Relaxed structures from a DFT study of the intrinsic stacking fault on (111) in a random zinc-blende Ga0.833In0.167As alloy

They can include metastable forms and reference structures, such as a clean host or a free molecule. Learned potentials proposed many of the starting structures, and made any amorphous part.

The alloy (As72Ga60In12), relaxed in r2SCAN:
144
Lattice="12.1785 -7.0312 0 0 14.0625 0 -2.0297 1.1719 19.9176" pbc="T T T"
Ga 8.178 -4.668 0.435
Ga 2.03 -1.167 0.386
Ga 10.138 -1.159 0.443
Ga -0.019 2.343 0.409
Ga 4.049 2.3 0.412
Ga 8.094 2.357 0.438
In 2.013 5.835 0.435
Ga 6.119 5.842 0.425
Ga 10.118 5.887 0.38
Ga -0.028 9.395 0.387
In 4.072 9.39 0.446
Ga 6.103 -1.139 0.509
As 10.025 5.933 2.836
As 8.139 -4.648 2.914
As 10.159 -1.116 2.918
As 4.001 2.317 2.896
As 7.977 2.284 2.9
As -0.001 2.496 2.881
As 6.046 5.849 2.908
As 0.136 9.307 2.856
As 2.151 12.803 2.855
As 6.091 -1.183 2.977
As 2.055 5.87 3.057
As 4.112 9.341 3.066
Ga 10.145 -3.436 3.726
In 0.034 0.016 3.718
Ga 6 3.497 3.715
In 10.15 3.478 3.712
Ga 8.038 7.075 3.693
Ga 6.125 -3.511 3.776
Ga 4.073 -0.009 3.762
Ga 8.106 -0.013 3.757
Ga 2.035 3.534 3.771
Ga 0.018 7.025 3.785
Ga 4.078 7.016 3.829
Ga 2.087 10.513 3.766
As 7.999 7.088 6.137
As 6.127 -3.495 6.237
As 10.161 -3.346 6.179
As 4.055 -0.025 6.238
As 8.125 0.027 6.232
As 5.935 3.428 6.173
As 2.003 3.504 6.237
As 2.081 10.523 6.232
As 10.251 3.443 6.312
As 0.025 7.05 6.254
As 4.059 7.014 6.286
As 0.107 13.975 6.324
In 10.145 -5.807 7.032
Ga 4.097 -2.359 7.034
Ga 6.073 1.133 7.039
Ga 8.122 -2.295 7.07
Ga 10.173 1.126 7.095
Ga 2.063 1.18 7.069
In 8.06 4.648 7.059
Ga 0.022 4.725 7.061
Ga 4.014 4.672 7.078
Ga 2.046 8.206 7.065
Ga 6.053 8.243 7.065
Ga 0.074 11.642 7.082
As 4.194 -2.412 9.497
As 8.147 -2.33 9.548
As 6.086 1.14 9.515
As 2.025 1.29 9.512
As 0.013 4.725 9.542
As 2.054 8.207 9.536
As 6.115 8.209 9.534
As 0.005 11.571 9.509
As 10.136 -5.74 9.625
As 10.146 1.13 9.555
As 4.047 4.704 9.553
As 7.976 4.608 9.661
Ga 4.082 2.357 10.309
Ga 8.098 -4.646 10.4
In 2.07 -1.178 10.381
Ga 6.13 -1.181 10.365
Ga 10.164 -1.188 10.377
Ga 8.109 2.268 10.38
Ga -0.003 2.406 10.376
In 10.127 5.846 10.44
Ga 2.033 5.888 10.351
Ga 6.037 5.899 10.379
Ga 0 9.294 10.382
Ga 4.089 9.354 10.373
As 4.066 2.229 12.74
As 6.1 -1.189 12.848
As 10.181 -1.212 12.845
As 8.234 2.245 12.834
As -0.109 2.276 12.833
As 2.035 5.993 12.814
As 6.073 6.014 12.826
As 8.105 -4.675 12.862
As -0.006 9.369 12.854
As 4.055 9.428 12.856
As 10.128 5.838 13.044
As 1.991 12.871 12.988
Ga 4.053 -0.038 13.644
Ga 6.102 -3.517 13.668
Ga 10.121 -3.532 13.682
Ga 8.159 -0.068 13.658
In 2.014 3.525 13.684
In 6.122 3.538 13.662
Ga 10.165 3.478 13.718
Ga -0.015 7.046 13.687
Ga 4.053 7.11 13.681
Ga 8.109 7.074 13.736
Ga 2.002 10.521 13.693
Ga -0.027 14.058 13.764
As 6.201 -3.568 16.124
As 8.22 -0.081 16.115
As 3.962 0.092 16.077
As 1.901 10.467 16.145
As 10.181 -3.547 16.157
As -0.018 0.017 16.22
As 10.102 3.49 16.179
As -0.001 6.996 16.166
As 4.062 7.057 16.151
As 8.123 7.052 16.21
As 2.046 3.536 16.294
As 6.087 3.673 16.264
Ga 10.143 -5.851 17.036
Ga 8.181 -2.38 16.995
Ga 1.998 1.191 17.04
In 6.116 1.187 17.034
Ga 10.162 1.153 16.978
Ga -0.009 4.666 16.999
Ga 2.019 8.158 16.955
Ga 6.091 8.2 17.009
Ga -0.065 11.713 16.964
In 4.051 11.715 16.977
Ga 8.135 4.731 17.051
Ga 4.043 4.755 17.067
As 10.042 1.228 19.445
As 2.133 8.138 19.407
As -0.099 11.768 19.432
As 8.143 -2.321 19.488
As 2.055 1.137 19.517
As -0.013 4.551 19.46
As 4.045 4.684 19.538
As 8.088 4.711 19.537
As 6.079 8.232 19.493
As 10.132 8.21 19.525
As 4.191 -2.252 19.586
As 6.081 1.185 19.644

The alloy (As72Ga60In12), relaxed in r2SCAN:
144
Lattice="12.1785 -7.0312 0 0 14.0625 0 0 -2.3438 19.9175" pbc="T T T"
Ga 12.137 -4.654 0.41
Ga 2.014 -1.177 0.402
Ga 10.132 -1.198 0.437
In 4.035 2.316 0.427
Ga 8.162 2.334 0.446
Ga 12.154 2.359 0.377
Ga 1.992 5.885 0.394
In 6.113 5.903 0.446
Ga 10.19 5.893 0.41
Ga 4.048 9.37 0.412
Ga 8.159 -4.67 0.452
Ga 6.075 -1.219 0.487
As 12.054 2.407 2.833
As 8.139 -4.709 2.937
As 12.175 -4.626 2.893
As 10.016 -1.26 2.9
As 6.022 -1.198 2.949
As 2.025 -1.022 2.876
As 8.08 2.332 2.923
As 2.165 5.794 2.861
As 10.156 5.903 2.894
As 4.171 9.282 2.875
As 4.082 2.353 3.053
As 6.148 5.836 3.064
Ga 12.166 -6.948 3.703
Ga 8.043 -0.026 3.719
In 12.176 -0.046 3.717
Ga 10.072 3.562 3.688
In 2.055 10.563 3.725
Ga 6.116 -3.542 3.754
Ga 10.135 -3.545 3.767
Ga 4.051 0.024 3.788
Ga 2.041 3.507 3.772
Ga 6.106 3.505 3.824
Ga 4.117 6.993 3.775
Ga 8.159 7.041 3.778
As 10.034 3.577 6.134
As 6.094 -3.549 6.234
As 10.153 -3.493 6.238
As 7.973 -0.089 6.177
As 4.028 -0.01 6.248
As 0.011 0.172 6.163
As 2.051 3.531 6.245
As 4.114 7.003 6.238
As 8.159 7.053 6.237
As 6.087 3.499 6.282
As 0.1 6.959 6.315
As 2.136 10.46 6.328
Ga 8.104 -2.383 7.045
In 12.177 4.748 7.033
Ga 6.129 8.185 7.041
Ga 10.154 -5.814 7.071
Ga 4.097 -2.339 7.063
In 10.091 1.139 7.065
Ga 2.046 1.21 7.063
Ga 6.046 1.156 7.076
Ga 0.025 4.64 7.091
Ga 4.073 4.685 7.065
Ga 8.083 4.727 7.06
Ga 2.104 8.125 7.079
As 10.177 -5.842 9.547
As 8.115 -2.369 9.521
As 12.176 -2.384 9.55
As 4.054 -2.224 9.507
As 2.039 1.212 9.546
As 4.08 4.691 9.537
As 8.142 4.698 9.529
As 2.035 8.06 9.505
As 6.224 8.138 9.501
As 6.074 1.19 9.552
As 12.164 4.811 9.627
As 10 1.099 9.667
Ga 6.107 -1.157 10.314
Ga 8.163 -4.692 10.365
Ga 10.145 -1.245 10.379
Ga 2.028 -1.11 10.378
Ga 0.013 2.331 10.379
In 12.157 2.329 10.437
Ga 4.063 2.373 10.356
Ga 8.058 2.391 10.383
Ga 2.027 5.783 10.377
Ga 6.116 5.839 10.37
Ga 10.125 5.905 10.398
In 4.099 9.372 10.379
As 6.089 -1.291 12.747
As 8.141 -4.701 12.848
As 10.282 -1.276 12.834
As 1.922 -1.25 12.836
As 0.035 2.302 12.845
As 4.068 2.472 12.822
As 8.095 2.501 12.831
As 2.026 5.855 12.848
As 6.084 5.912 12.853
As 10.135 5.872 12.858
As 12.158 2.309 13.041
As 4.025 9.355 12.985
Ga 6.091 -3.561 13.646
In 8.162 0.014 13.633
Ga 12.153 -7.049 13.676
Ga 10.198 -3.582 13.673
In 4.036 0.006 13.702
Ga 2.017 3.535 13.674
Ga 6.077 3.604 13.701
Ga 10.142 3.556 13.718
Ga 0.028 6.988 13.742
Ga 4.031 7.008 13.685
Ga 8.131 7.034 13.659
Ga 1.999 10.527 13.763
As 10.256 -3.589 16.135
As 5.998 -3.435 16.08
As 2.023 3.498 16.147
As 3.926 6.961 16.135
As 8.224 6.992 16.111
As 0.031 -0.024 16.151
As 12.147 -0.029 16.214
As 8.135 0.15 16.227
As 10.162 3.539 16.184
As 6.082 3.565 16.181
As 2.003 10.548 16.219
As 4.059 0.024 16.316
Ga 10.204 -5.897 16.988
Ga 4.019 -2.344 17.015
In 8.144 -2.323 17.04
Ga 2.001 1.187 16.997
Ga 6.097 1.233 17.015
Ga 10.167 1.225 17.028
Ga 0.024 4.662 17.028
Ga 4.016 4.668 16.975
Ga 8.149 4.699 16.988
Ga 12.175 4.701 17.017
Ga 1.982 8.193 17.022
In 6.07 8.186 16.996
As 3.954 4.736 19.439
As 10.132 -5.844 19.478
As 4.068 -2.496 19.473
As 12.131 -2.336 19.521
As 6.199 1.124 19.455
As 1.912 1.241 19.459
As 10.155 1.205 19.505
As 8.242 4.776 19.458
As 2.015 8.201 19.517
As 0.021 11.752 19.5
As 6.106 8.175 19.617
As 8.103 -2.368 19.652

The alloy (As72Ga60In12), relaxed in r2SCAN:
144
Lattice="12.1785 -7.0312 0 0 14.0625 0 2.0297 1.1719 19.9178" pbc="T T T"
Ga 12.211 -4.659 0.411
Ga 4.039 2.345 0.408
Ga 8.125 2.316 0.444
Ga 12.147 2.331 0.399
In 6.069 5.845 0.445
Ga 10.18 5.836 0.411
Ga 1.994 5.892 0.412
Ga 4.007 9.388 0.414
In 8.162 9.392 0.447
Ga 1.995 12.907 0.376
Ga 6.08 -1.162 0.47
Ga 10.194 -1.164 0.462
As 1.902 12.956 2.833
As 12.184 -4.648 2.894
As 6.201 -1.251 2.918
As 10.17 -1.2 2.944
As 8.063 2.327 2.919
As 12.03 2.263 2.87
As 4.055 2.499 2.881
As 10.104 5.84 2.897
As 2.027 5.924 2.894
As 4.181 9.305 2.877
As 6.11 5.878 3.064
As 8.185 9.343 3.067
In 4.074 0.025 3.739
Ga 10.07 3.493 3.715
Ga 2.014 3.601 3.704
Ga 12.092 7.073 3.678
In 2.009 10.501 3.713
Ga 10.191 -3.511 3.786
Ga 8.156 -0.012 3.756
Ga 12.163 -0.021 3.756
Ga 6.09 3.541 3.777
Ga 4.065 7.022 3.786
Ga 8.142 7.016 3.827
Ga 6.149 10.503 3.771
As 12.057 7.092 6.126
As 10.189 -3.492 6.243
As 8.128 -0.027 6.236
As 12.183 0.028 6.231
As 10.004 3.428 6.173
As 6.062 3.504 6.24
As 2.039 3.689 6.164
As 6.145 10.516 6.236
As 4.16 -0.084 6.339
As 4.081 7.045 6.255
As 8.121 7.013 6.285
As 2.125 10.475 6.312
Ga 8.158 -2.36 7.039
Ga 10.136 1.135 7.047
In 2.018 1.233 7.033
Ga 12.183 -2.293 7.071
Ga 6.128 1.177 7.062
Ga 4.077 4.721 7.061
Ga 8.077 4.67 7.074
In 12.119 4.658 7.066
Ga 2.052 8.157 7.091
Ga 6.105 8.199 7.067
Ga 10.113 8.243 7.066
Ga 4.133 11.638 7.074
As 8.25 -2.412 9.502
As 12.203 -2.327 9.549
As 10.144 1.143 9.523
As 6.083 1.288 9.507
As 4.068 4.72 9.542
As 8.103 4.701 9.549
As 2.023 8.16 9.549
As 6.111 8.203 9.537
As 10.172 8.211 9.535
As 4.065 11.568 9.502
As 2.008 1.293 9.627
As 12.03 4.615 9.667
Ga 8.137 2.356 10.312
Ga 6.091 5.884 10.349
Ga 12.153 -4.64 10.406
In 6.125 -1.177 10.382
Ga 10.187 -1.179 10.371
Ga 12.172 2.272 10.379
Ga 4.055 2.4 10.374
Ga 2.043 5.843 10.374
Ga 10.087 5.903 10.384
Ga 4.055 9.292 10.374
Ga 8.146 9.353 10.376
In 2.013 12.874 10.434
As 8.125 2.231 12.745
As 3.956 2.264 12.832
As 12.309 2.251 12.831
As 2.069 5.82 12.84
As 6.099 5.989 12.813
As 10.127 6.02 12.831
As 4.056 9.368 12.843
As 12.171 -4.668 12.867
As 10.167 -1.182 12.856
As 8.12 9.43 12.862
As 6.059 -1.189 12.989
As 2.025 12.861 13.038
In 10.189 3.537 13.646
Ga 10.166 -3.51 13.678
Ga 12.229 -0.059 13.655
Ga 8.117 -0.032 13.656
Ga 2.018 3.501 13.678
In 6.067 3.523 13.691
Ga 4.05 7.046 13.675
Ga 8.103 7.115 13.7
Ga 12.181 7.069 13.707
Ga 2.06 10.508 13.732
Ga 6.059 10.521 13.678
Ga 4.04 -0.014 13.78
As 10.263 -3.559 16.136
As 12.291 -0.067 16.11
As 8.018 0.1 16.094
As 5.944 10.469 16.125
As 4.043 0.005 16.242
As 2.083 3.491 16.154
As 10.154 3.667 16.243
As 4.056 7.002 16.151
As 12.2 7.04 16.168
As 8.098 7.064 16.179
As 1.996 10.517 16.201
As 6.086 3.538 16.301
In 8.084 -2.355 16.959
Ga 12.266 -2.366 16.969
Ga 2.019 1.183 17.014
In 10.187 1.188 17.036
Ga 4.052 4.699 17.03
Ga 8.105 4.735 17.039
Ga 12.198 4.73 17.031
Ga 2.058 8.178 17.003
Ga 6.042 8.183 16.98
Ga 10.177 8.18 16.955
Ga 4.005 11.704 17.022
Ga 6.049 1.197 17.067
As 12.304 -2.263 19.446
As 10.25 8.141 19.408
As 5.979 8.264 19.447
As 2.021 1.202 19.494
As 8.12 4.558 19.49
As 4.07 4.719 19.51
As 12.172 4.676 19.511
As 2.014 8.214 19.488
As 4.013 11.729 19.517
As 8.014 -2.288 19.567
As 10.169 1.135 19.647
As 6.08 1.167 19.551

The alloy (As72Ga60In12), relaxed in r2SCAN:
144
Lattice="12.1785 -7.0312 0 0 14.0625 0 0 -2.3438 19.9181" pbc="T T T"
Ga 2 8.213 0.334
Ga 10.168 -5.861 0.389
Ga 12.122 -2.391 0.384
Ga 4.058 -2.28 0.426
Ga 2.01 1.154 0.389
Ga 6.095 1.174 0.436
Ga 10.149 1.19 0.425
In 4.027 4.666 0.418
Ga 8.175 4.674 0.398
Ga 12.174 4.707 0.402
In 6.099 8.222 0.429
Ga 8.148 -2.331 0.468
As 2.164 8.125 2.788
As 10.116 -5.853 2.877
As 12.172 -2.511 2.853
As 8.155 -2.352 2.937
As 4.191 -2.251 2.889
As 2.04 1.159 2.877
As 6.064 1.213 2.912
As 10.044 1.246 2.892
As 8.058 4.73 2.878
As 12.072 4.765 2.876
As 4.055 4.669 3.038
As 6.111 8.209 3.047
Ga 12.157 -6.963 3.694
Ga 4.067 0.044 3.742
Ga 8.06 0 3.709
Ga 10.062 3.578 3.685
In 0.004 6.987 3.705
In 2.057 10.558 3.72
Ga 10.145 -3.553 3.755
Ga 6.132 -3.494 3.782
Ga 2.03 3.467 3.765
Ga 6.095 3.521 3.775
Ga 4.105 7.006 3.794
Ga 8.141 7.031 3.76
As 10.027 3.576 6.142
As 10.15 -3.499 6.238
As 7.97 -0.086 6.178
As 4.03 0.011 6.223
As 0.008 0.17 6.166
As 2.051 3.512 6.249
As 8.15 7.045 6.234
As 6.095 -3.527 6.264
As 6.086 3.51 6.255
As 0.104 6.95 6.313
As 4.111 7.008 6.262
As 2.138 10.459 6.332
In 12.175 4.744 7.037
Ga 6.13 8.193 7.048
Ga 10.148 -5.822 7.071
Ga 8.112 -2.375 7.062
Ga 4.092 -2.318 7.062
In 10.095 1.135 7.066
Ga 2.044 1.201 7.072
Ga 6.047 1.17 7.066
Ga 0.024 4.629 7.09
Ga 4.07 4.681 7.063
Ga 8.077 4.725 7.066
Ga 2.098 8.125 7.093
As 10.171 -5.847 9.548
As 8.12 -2.37 9.534
As 4.05 -2.215 9.506
As 6.073 1.194 9.543
As 4.08 4.686 9.535
As 8.137 4.693 9.533
As 2.033 8.056 9.516
As 6.225 8.138 9.509
As 12.176 -2.389 9.551
As 2.038 1.204 9.551
As 12.162 4.807 9.632
As 10.004 1.094 9.669
Ga 6.108 -1.151 10.308
Ga 8.161 -4.694 10.378
Ga 10.149 -1.246 10.391
Ga 2.025 -1.112 10.388
Ga 0.01 2.326 10.376
In 12.158 2.328 10.447
Ga 4.061 2.37 10.354
Ga 8.06 2.386 10.38
Ga 2.027 5.776 10.38
Ga 6.113 5.837 10.375
Ga 10.121 5.901 10.399
In 4.098 9.378 10.374
As 6.093 -1.277 12.741
As 10.283 -1.271 12.846
As 1.922 -1.244 12.846
As 0.03 2.301 12.842
As 4.065 2.477 12.818
As 8.099 2.5 12.827
As 8.135 -4.7 12.863
As 2.027 5.853 12.851
As 6.082 5.913 12.858
As 10.131 5.871 12.859
As 4.026 9.365 12.981
As 12.168 2.312 13.051
Ga 6.085 -3.543 13.646
In 8.162 0.019 13.648
Ga 12.146 -7.051 13.678
Ga 10.196 -3.582 13.675
In 4.04 0.013 13.701
Ga 2.01 3.528 13.678
Ga 6.079 3.597 13.694
Ga 10.146 3.552 13.717
Ga 0.034 6.988 13.748
Ga 4.029 7.015 13.681
Ga 8.128 7.028 13.67
Ga 2.007 10.535 13.776
As 10.256 -3.6 16.136
As 5.986 -3.414 16.079
As 3.924 6.962 16.129
As 8.219 6.967 16.128
As 0.021 -0.035 16.15
As 12.16 -0.037 16.221
As 8.138 0.144 16.246
As 2.015 3.48 16.153
As 6.084 3.543 16.171
As 10.169 3.521 16.181
As 2.016 10.554 16.235
As 4.067 0.032 16.314
Ga 4.022 4.658 16.933
Ga 10.196 -5.906 16.988
Ga 4.019 -2.313 17.041
In 8.148 -2.334 17.034
Ga 1.998 1.161 16.993
Ga 6.098 1.225 17.04
Ga 10.182 1.21 17.031
Ga 0.021 4.654 17.029
Ga 8.147 4.659 16.982
Ga 12.174 4.691 17.015
Ga 1.987 8.201 17.028
In 6.069 8.201 16.959
As 1.897 1.102 19.441
As 8.218 4.631 19.441
As 3.964 4.741 19.366
As 10.107 -5.876 19.465
As 12.146 -2.371 19.509
As 4.062 -2.31 19.504
As 6.199 1.135 19.484
As 10.191 1.166 19.498
As 2.033 8.235 19.511
As 0 11.714 19.486
As 6.098 -5.705 19.558
As 8.133 -2.347 19.637

The alloy (As72Ga60In12), relaxed in r2SCAN:
144
Lattice="12.1785 -7.0312 0 0 14.0625 0 2.0297 1.1719 19.9181" pbc="T T T"
Ga 12.115 -2.352 0.402
Ga 1.986 1.168 0.39
Ga 6.131 1.182 0.424
Ga 10.177 1.177 0.433
In 4.032 4.67 0.405
Ga 8.185 4.672 0.407
Ga 12.168 4.698 0.397
Ga 1.972 8.194 0.365
In 6.097 8.218 0.428
Ga 10.158 8.206 0.385
Ga 4.058 11.748 0.389
Ga 8.152 -2.324 0.472
As 2.031 8.03 2.84
As 4.176 11.643 2.83
As 8.151 -2.338 2.943
As 12.141 -2.338 2.885
As 1.914 1.248 2.869
As 10.19 1.181 2.911
As 6.222 1.265 2.887
As 8.107 4.723 2.892
As 12.062 4.754 2.868
As 10.078 8.24 2.868
As 4.07 4.671 3.02
As 6.086 8.169 3.045
Ga 10.158 -3.515 3.741
In 4.082 0.022 3.727
Ga 8.171 0.013 3.745
Ga 12.173 -0.029 3.741
Ga 10.09 3.517 3.711
Ga 1.988 3.57 3.73
Ga 12.085 7.087 3.671
In 2.011 10.492 3.709
Ga 6.124 3.552 3.767
Ga 4.057 6.998 3.806
Ga 8.128 7.026 3.775
Ga 6.152 10.522 3.762
As 12.054 7.089 6.131
As 10.17 -3.501 6.218
As 8.13 -0.019 6.238
As 12.181 0.019 6.23
As 10.003 3.429 6.178
As 6.076 3.523 6.242
As 2.025 3.68 6.193
As 6.153 10.528 6.239
As 4.168 -0.08 6.337
As 4.079 7.042 6.278
As 8.116 7.02 6.255
As 2.13 10.468 6.316
Ga 8.16 -2.352 7.044
In 2.019 1.22 7.047
Ga 12.164 -2.303 7.072
Ga 10.14 1.136 7.052
Ga 6.133 1.191 7.061
Ga 4.075 4.716 7.071
Ga 8.086 4.685 7.079
In 12.123 4.654 7.07
Ga 2.046 8.151 7.101
Ga 6.108 8.206 7.064
Ga 10.106 8.241 7.058
Ga 4.135 11.642 7.075
As 8.255 -2.407 9.505
As 12.194 -2.328 9.549
As 10.146 1.145 9.529
As 6.085 1.297 9.507
As 6.115 8.205 9.536
As 10.169 8.211 9.527
As 4.067 11.57 9.503
As 2.014 1.289 9.64
As 4.07 4.719 9.551
As 8.107 4.711 9.552
As 2.023 8.16 9.558
As 12.035 4.613 9.672
Ga 8.138 2.364 10.312
Ga 12.15 -4.645 10.398
In 6.127 -1.171 10.377
Ga 10.186 -1.176 10.38
Ga 12.173 2.27 10.389
Ga 4.058 2.402 10.389
Ga 2.038 5.839 10.373
Ga 6.092 5.887 10.354
Ga 10.092 5.906 10.384
Ga 4.058 9.294 10.375
Ga 8.146 9.355 10.375
In 2.015 12.871 10.447
As 8.118 2.236 12.745
As 12.307 2.241 12.842
As 3.952 2.267 12.849
As 2.058 5.812 12.839
As 6.095 5.988 12.818
As 10.126 6.016 12.831
As 4.056 9.366 12.846
As 12.161 -4.68 12.858
As 10.159 -1.186 12.865
As 8.112 9.428 12.858
As 6.054 -1.185 12.984
As 2.02 12.857 13.05
In 10.189 3.534 13.645
Ga 10.161 -3.52 13.67
Ga 12.224 -0.071 13.667
Ga 8.11 -0.027 13.654
Ga 1.998 3.494 13.679
In 6.067 3.527 13.711
Ga 4.041 7.042 13.671
Ga 8.105 7.114 13.696
Ga 12.175 7.065 13.717
Ga 2.06 10.502 13.738
Ga 6.057 10.528 13.68
Ga 4.038 -0.014 13.785
As 10.26 -3.578 16.127
As 12.289 -0.084 16.125
As 8.015 0.11 16.09
As 4.05 7 16.145
As 5.957 10.483 16.128
As 4.05 0.008 16.248
As 2.053 3.483 16.152
As 10.166 3.664 16.241
As 12.199 7.036 16.182
As 8.11 7.068 16.174
As 2.008 10.514 16.208
As 6.094 3.553 16.327
In 8.109 -2.345 16.947
Ga 6.045 8.184 16.941
Ga 12.232 -2.385 16.994
Ga 2.023 1.175 17.016
In 10.188 1.185 17.027
Ga 4.023 4.687 17
Ga 8.13 4.75 17.038
Ga 12.21 4.723 17.03
Ga 2.054 8.174 17.003
Ga 10.178 8.175 16.981
Ga 4.012 11.709 17.026
Ga 6.048 1.209 17.069
As 10.245 8.142 19.439
As 5.98 8.267 19.377
As 12.145 -2.352 19.475
As 8.145 -2.196 19.543
As 2.02 1.162 19.485
As 6.092 1.208 19.54
As 3.914 4.634 19.451
As 8.236 4.658 19.478
As 12.22 4.669 19.499
As 1.997 8.178 19.473
As 4.051 11.73 19.508
As 10.186 1.17 19.63

The alloy (As72Ga60In12), relaxed in r2SCAN:
144
Lattice="12.1785 -7.0312 0 0 14.0625 0 -2.0297 1.1719 19.9172" pbc="T T T"
Ga 10.159 -5.849 0.394
Ga 12.129 -2.354 0.405
Ga 4.036 -2.297 0.447
Ga 10.176 1.148 0.409
Ga 2.034 1.167 0.377
Ga 6.105 1.158 0.44
In 4.023 4.672 0.409
Ga 8.168 4.671 0.403
Ga 1.977 8.224 0.395
In 6.084 8.226 0.407
Ga 0.044 11.706 0.351
Ga 8.141 -2.321 0.461
As 2.169 1.267 2.849
As 0.131 11.648 2.799
As 10.033 -5.787 2.873
As 4.073 -2.323 2.926
As 8.097 -2.347 2.926
As 10.162 1.013 2.87
As 6.109 1.178 2.918
As 0.008 4.671 2.888
As 8.001 4.754 2.875
As 2.031 8.182 2.892
As 4.036 4.728 3.025
As 6.016 8.233 3.018
Ga 10.136 -3.459 3.72
In 0.036 0.025 3.706
Ga 8.112 -0.025 3.74
Ga 6.038 3.508 3.743
In 10.145 3.482 3.706
Ga 0.027 6.994 3.742
Ga 8.043 7.075 3.717
Ga 2.089 10.51 3.73
Ga 6.085 -3.493 3.762
Ga 4.093 0.015 3.754
Ga 2.028 3.545 3.757
Ga 4.024 7.049 3.81
As 6.107 -3.484 6.234
As 10.158 -3.349 6.184
As 4.064 -0.018 6.244
As 8.121 0.025 6.228
As 5.95 3.427 6.204
As 1.992 3.513 6.234
As 0.035 7.032 6.233
As 8.005 7.084 6.168
As 2.092 10.514 6.215
As 10.252 3.44 6.312
As 4.032 7.032 6.28
As 0.11 13.977 6.321
Ga 4.088 -2.352 7.047
In 10.152 -5.807 7.053
Ga 8.113 -2.298 7.065
Ga 6.079 1.132 7.062
Ga 10.18 1.115 7.074
Ga 2.064 1.187 7.063
In 8.072 4.647 7.095
Ga 0.016 4.722 7.075
Ga 4.01 4.681 7.067
Ga 2.031 8.209 7.079
Ga 6.041 8.247 7.055
Ga 0.082 11.638 7.063
As 4.187 -2.409 9.508
As 8.139 -2.33 9.544
As 6.085 1.14 9.534
As 10.146 1.126 9.539
As 2.022 1.298 9.507
As 4.043 4.71 9.544
As 2.045 8.209 9.545
As 6.107 8.211 9.526
As 0.008 11.571 9.493
As 10.136 -5.739 9.644
As 0.009 4.725 9.553
As 7.976 4.61 9.691
Ga 4.078 2.364 10.31
Ga 8.09 -4.646 10.4
In 2.062 -1.17 10.378
Ga 6.128 -1.183 10.377
Ga 10.156 -1.188 10.373
Ga 8.118 2.263 10.387
Ga -0.001 2.407 10.39
In 10.138 5.841 10.446
Ga 2.034 5.888 10.355
Ga 6.028 5.906 10.385
Ga -0.009 9.298 10.377
Ga 4.086 9.353 10.374
As 4.065 2.236 12.742
As 10.18 -1.219 12.839
As 8.254 2.237 12.842
As -0.103 2.27 12.848
As 2.04 5.988 12.818
As 6.069 6.017 12.834
As -0.004 9.368 12.846
As 6.107 -1.191 12.861
As 4.06 9.423 12.858
As 8.102 9.383 12.863
As 10.142 5.825 13.05
As 1.995 12.876 12.982
Ga 4.056 -0.032 13.64
In 6.136 3.534 13.644
Ga 6.101 -3.52 13.68
Ga 10.118 -3.538 13.679
Ga 8.168 -0.072 13.673
In 2.013 3.526 13.709
Ga 10.18 3.471 13.744
Ga -0.016 7.042 13.666
Ga 4.047 7.112 13.706
Ga 8.119 7.064 13.723
Ga 2.005 10.524 13.668
Ga -0.022 14.051 13.781
As 6.189 -3.572 16.14
As 8.228 -0.08 16.133
As 3.955 0.105 16.071
As -0.012 6.997 16.138
As 1.903 10.474 16.112
As 10.166 -3.549 16.153
As 10.125 3.484 16.213
As 6.104 3.669 16.243
As 8.139 7.037 16.192
As 4.044 7.064 16.186
As -0.017 14.071 16.241
As 2.03 3.547 16.323
Ga 1.976 8.182 16.944
Ga 10.143 -5.852 17.032
Ga 8.169 -2.381 16.998
Ga 10.181 1.143 17.006
Ga 1.99 1.197 17.045
In 6.117 1.188 17.018
Ga -0.039 4.684 16.992
Ga 4.062 4.74 17.046
Ga 8.148 4.723 17.046
Ga 6.115 8.177 16.986
Ga -0.031 11.704 16.998
In 4.034 11.725 16.961
As -0.142 4.63 19.44
As 6.185 8.146 19.443
As 1.906 8.268 19.383
As 8.088 -2.345 19.479
As 10.138 1.147 19.478
As 2.041 1.189 19.509
As 4.165 4.641 19.49
As 8.164 4.667 19.52
As 10.154 8.198 19.508
As 0.027 11.724 19.469
As 4.06 -2.18 19.561
As 6.109 1.171 19.619
